Relaxed point defects in AcRu2P2 (I4/mmm)

Each is one defect in a periodic cell, named by the atoms that it adds and removes. Nearby atoms may have rearranged, and its site needn't be the most stable one. Unless it was free, the lattice is the bulk crystal's, which may come from another functional.

One interstitial He atom (Ac3HeP6Ru6), relaxed in r2SCAN with the lattice free:
16
Lattice="-4.0235 4.1083 0 2.0118 -2.0541 5.8248 16.0889 -4.1135 0" pbc="T T T"
He 12.066 -2.058 0.043
Ac 8.062 -0.266 0.048
Ac 4.022 -0.002 0.046
Ac -0.018 0.263 0.048
P 10.038 -2.061 1.837
P -1.994 2.057 1.837
P 2.01 2.052 1.815
Ru 14.078 -4.113 2.943
Ru 2.017 0.003 2.934
Ru 6.026 -0.006 2.934
Ru 8.038 -2.06 2.984
Ru 12.066 -2.058 2.971
Ru 0.005 2.057 2.984
P 12.05 -4.114 4.078
P 0.017 0.002 4.078
P 4.022 -0.002 4.104
